Relaxed surfaces of YCa3O4 (I4/mmm)

Miller indices refer to the conventional cell with roughly a = 4.8 Å, c = 9.6 Å. A slab's termination, or an adsorbate's site, needn't be the most stable one. Unless it was free, the lattice is the bulk crystal's, which may come from another functional.

A (001) slab (9 Ca, 12 O and 3 Y atoms), relaxed in r2SCAN with the first 8 atoms held:
24
Lattice="4.7814 0 0 0 4.7814 0 0 0 27.3369" pbc="T T F"
Y 0 0 12.441
O 2.391 0 12.441
O 0 2.391 12.441
Ca 2.391 2.391 12.441
O 0 0 14.776
Ca 2.391 0 14.836
Ca 0 2.391 14.836
O 2.391 2.391 14.896
Ca 0 0 7.503
Y 2.391 2.391 7.623
O 2.391 0 7.723
O 0 2.391 7.723
O 2.391 2.391 9.889
Ca 2.391 0 10.035
Ca 0 2.391 10.035
O 0 0 10.106
O 2.391 0 17.245
O 0 2.391 17.245
Ca 0 0 17.276
Y 2.391 2.391 17.253
O 2.391 2.391 19.453
O 0 0 19.552
Ca 2.391 0 19.781
Ca 0 2.391 19.781

A (101) slab (18 Ca, 24 O and 6 Y atoms), relaxed in r2SCAN:
48
Lattice="4.7814 0 0 0 10.7083 0 0 0 28.1349" pbc="T T F"
Ca 0 4.616 7.528
O 2.391 4.623 7.853
Ca 0 1.036 8.281
Ca 2.391 6.725 8.505
O 2.391 1.331 8.88
O 0 6.577 8.855
Y 2.391 3.336 9.589
O 0 3.353 9.688
Y 0 8.593 9.754
O 2.391 8.513 9.959
Ca 2.391 0.032 10.674
O 0 10.636 10.831
O 2.391 5.336 10.917
Ca 0 5.405 10.854
Ca 0 2.141 11.795
O 2.391 2.167 11.931
O 0 7.513 12.003
Ca 2.391 7.488 11.974
Ca 2.391 4.297 12.991
O 0 4.374 13.039
Ca 0 9.658 12.976
O 2.391 9.721 13.046
O 0 1.111 13.993
Y 2.391 1.091 13.997
Y 0 6.432 14.138
O 2.391 6.412 14.142
O 2.391 3.148 15.096
Ca 0 3.225 15.144
O 0 8.51 15.089
Ca 2.391 8.573 15.159
O 2.391 0.009 16.132
Ca 0 0.035 16.161
O 0 5.356 16.204
Ca 2.391 5.382 16.34
O 0 2.187 17.218
Ca 2.391 2.117 17.281
O 2.391 7.595 17.304
Ca 0 7.49 17.461
O 0 9.718 18.176
O 2.391 4.17 18.447
Y 2.391 9.638 18.381
Y 0 4.186 18.546
O 2.391 0.946 19.28
O 0 6.191 19.255
Ca 0 0.797 19.63
Ca 2.391 6.487 19.854
O 0 2.899 20.282
Ca 2.391 2.907 20.607

A (105) slab (36 Ca, 48 O and 12 Y atoms), relaxed in r2SCAN:
96
Lattice="4.7814 0 0 0 25.7557 0 0 0 25.9725" pbc="T T F"
Ca 0 1.364 7.134
O 2.391 1.287 7.675
Ca 2.391 6.762 7.822
Ca 0 19.696 7.919
O 0 6.897 8.33
O 2.391 19.685 8.335
Y 0 12.26 8.471
Y 2.391 25.108 8.482
O 0 25.235 8.613
O 2.391 12.202 8.695
Ca 0 4.745 8.822
Ca 2.391 17.503 8.751
O 2.391 4.896 9.099
O 0 17.731 9.072
Ca 2.391 10.099 9.262
Ca 0 23.02 9.306
Ca 2.391 2.622 9.546
O 0 10.259 9.548
O 2.391 23.04 9.587
Ca 0 15.548 9.725
O 0 2.673 9.996
O 2.391 15.631 10.128
Y 0 7.952 10.169
O 0 20.838 10.209
Y 2.391 20.798 10.16
O 2.391 7.986 10.285
O 0 13.239 10.542
O 2.391 0.341 10.63
Ca 2.391 13.339 10.628
Ca 0 0.44 10.685
Ca 2.391 5.753 11.162
Ca 0 18.627 11.161
O 0 5.768 11.257
O 2.391 18.662 11.31
Ca 0 11.102 11.661
Ca 2.391 23.942 11.653
O 0 23.988 11.706
O 2.391 11.159 11.811
O 2.391 3.534 12.103
Y 0 3.55 12.056
O 0 16.424 12.126
Y 2.391 16.464 12.121
O 0 8.837 12.436
O 2.391 21.702 12.445
Ca 2.391 8.882 12.528
Ca 0 21.732 12.511
Ca 2.391 1.334 12.937
O 0 1.335 12.958
Ca 0 14.234 13.036
O 2.391 14.234 13.014
Ca 0 6.687 13.445
O 2.391 6.732 13.537
O 0 19.622 13.527
Ca 2.391 19.592 13.462
O 2.391 24.9 13.846
O 0 12.034 13.87
Y 2.391 12.018 13.917
Y 0 24.861 13.852
O 0 4.409 14.162
Ca 2.391 4.467 14.312
O 2.391 17.336 14.266
Ca 0 17.383 14.32
O 2.391 9.8 14.716
O 0 22.662 14.663
Ca 0 9.815 14.81
Ca 2.391 22.697 14.811
Ca 0 2.23 15.345
Ca 2.391 15.128 15.287
O 0 15.228 15.343
O 2.391 2.33 15.43
O 0 7.582 15.687
Y 2.391 7.616 15.803
Y 0 20.527 15.813
O 2.391 20.486 15.764
O 0 25.693 15.844
O 2.391 12.895 15.977
Ca 2.391 0.02 16.247
O 2.391 5.31 16.424
Ca 0 12.946 16.427
O 0 18.284 16.386
Ca 0 5.469 16.71
Ca 2.391 18.304 16.666
O 0 10.672 16.874
O 2.391 23.593 16.901
Ca 2.391 10.823 17.151
Ca 0 23.821 17.222
O 0 3.366 17.277
O 2.391 16.089 17.36
Y 2.391 3.309 17.502
Y 0 16.216 17.491
O 2.391 8.671 17.643
O 0 21.639 17.638
Ca 2.391 21.628 18.054
Ca 0 8.807 18.15
O 0 14.282 18.298
Ca 2.391 14.204 18.839
